Relaxed structures from a DFT study of the bcc Mo(110) / 7 atomic planes of bcc W(110) / bcc Mo(110) junction

They can include metastable forms and reference structures, such as a clean host or a free molecule. Learned potentials proposed many of the starting structures, and made any amorphous part.

The stack (Mo40W28), relaxed in r2SCAN under constraints:
68
Lattice="5.4678 0 0 -1.8226 5.1551 0 0 0 49" pbc="T T F"
Mo 0.911 1.289 6.5
Mo 3.645 1.289 6.5
Mo 0 3.866 6.5
Mo 2.734 3.866 6.5
Mo 0 0 8.724
Mo 2.734 0 8.724
Mo -0.911 2.578 8.724
Mo 1.823 2.578 8.724
Mo 0.911 1.289 10.952
Mo 3.645 1.289 10.952
Mo 0 3.866 10.952
Mo 2.734 3.866 10.952
Mo 0 0 13.179
Mo 2.734 0 13.179
Mo -0.911 2.578 13.179
Mo 1.823 2.578 13.179
Mo 0.911 1.289 15.408
Mo 3.645 1.289 15.408
Mo 0 3.866 15.408
Mo 2.734 3.866 15.408
W 0 0 17.645
W 2.734 0 17.645
W -0.911 2.578 17.645
W 1.823 2.578 17.645
W 0.911 1.289 19.892
W 3.645 1.289 19.892
W 0 3.866 19.892
W 2.734 3.866 19.892
W 0 0 22.139
W 2.734 0 22.14
W -0.911 2.578 22.14
W 1.823 2.578 22.14
W 0.911 1.289 24.387
W 3.645 1.289 24.387
W 0 3.866 24.387
W 2.734 3.867 24.387
W 0 0 26.635
W 2.734 0 26.635
W -0.911 2.578 26.635
W 1.823 2.578 26.635
W 0.911 1.289 28.882
W 3.645 1.289 28.882
W 0 3.866 28.882
W 2.734 3.866 28.882
W 0 0 31.129
W 2.734 0 31.129
W -0.911 2.578 31.129
W 1.822 2.578 31.129
Mo 0.911 1.289 33.366
Mo 3.645 1.289 33.366
Mo 0 3.866 33.366
Mo 2.734 3.866 33.366
Mo 0 0 35.596
Mo 2.734 0 35.596
Mo -0.911 2.578 35.596
Mo 1.823 2.578 35.596
Mo 0.911 1.289 37.822
Mo 3.645 1.289 37.822
Mo 0 3.866 37.822
Mo 2.734 3.866 37.822
Mo 0 0 40.051
Mo 2.734 0 40.051
Mo -0.911 2.578 40.051
Mo 1.822 2.578 40.051
Mo 0.911 1.289 42.275
Mo 3.645 1.289 42.275
Mo 0 3.866 42.275
Mo 2.734 3.866 42.275

One of the parted halves (Mo20W28), relaxed in r2SCAN with the first 8 atoms held:
48
Lattice="5.4678 0 0 -1.8226 5.1551 0 0 0 49" pbc="T T F"
Mo 0.911 1.289 6.5
Mo 3.645 1.289 6.5
Mo 0 3.866 6.5
Mo 2.734 3.866 6.5
Mo 0 0 8.724
Mo 2.734 0 8.724
Mo -0.911 2.578 8.724
Mo 1.823 2.578 8.724
Mo 0.911 1.289 10.952
Mo 3.645 1.288 10.952
Mo 0 3.866 10.952
Mo 2.734 3.866 10.953
Mo -0.911 2.577 13.18
Mo 1.823 2.577 13.179
Mo -1.823 5.154 13.179
Mo 0.911 5.155 13.179
Mo 0.912 1.288 15.408
Mo 3.645 1.288 15.408
Mo 0 3.865 15.408
Mo 2.734 3.865 15.408
W -0.911 2.576 17.646
W 1.823 2.576 17.646
W -1.822 5.154 17.646
W 0.912 5.154 17.646
W 0.912 1.287 19.892
W 3.646 1.287 19.892
W 0 3.865 19.892
W 2.734 3.865 19.892
W -0.911 2.576 22.138
W 1.823 2.576 22.138
W -1.822 5.153 22.138
W 0.912 5.153 22.138
W 0.912 1.287 24.386
W 3.646 1.287 24.386
W 0.001 3.864 24.386
W 2.735 3.864 24.386
W -0.911 2.575 26.633
W 1.823 2.575 26.633
W -1.822 5.153 26.633
W 0.912 5.153 26.633
W 0.912 1.286 28.888
W 3.646 1.286 28.888
W 0.001 3.864 28.888
W 2.735 3.864 28.888
W -0.91 2.574 31.059
W 1.824 2.575 31.059
W -1.822 5.152 31.059
W 0.912 5.152 31.059

One of the parted halves (Mo20), relaxed in r2SCAN with the first 8 atoms held:
20
Lattice="5.4678 0 0 -1.8226 5.1551 0 0 0 49" pbc="T T F"
Mo 0 0 40.051
Mo 2.734 0 40.051
Mo -0.911 2.578 40.051
Mo 1.822 2.578 40.051
Mo 0.911 1.289 42.275
Mo 3.645 1.289 42.275
Mo 0 3.866 42.275
Mo 2.734 3.866 42.275
Mo 0.912 1.29 33.474
Mo 3.646 1.291 33.474
Mo 0.001 3.868 33.474
Mo 2.735 3.868 33.474
Mo 0 0.001 35.587
Mo 2.735 0.001 35.587
Mo -0.911 2.579 35.587
Mo 1.823 2.579 35.587
Mo 0.912 1.29 37.826
Mo 3.645 1.289 37.825
Mo 0 3.867 37.825
Mo 2.734 3.867 37.826
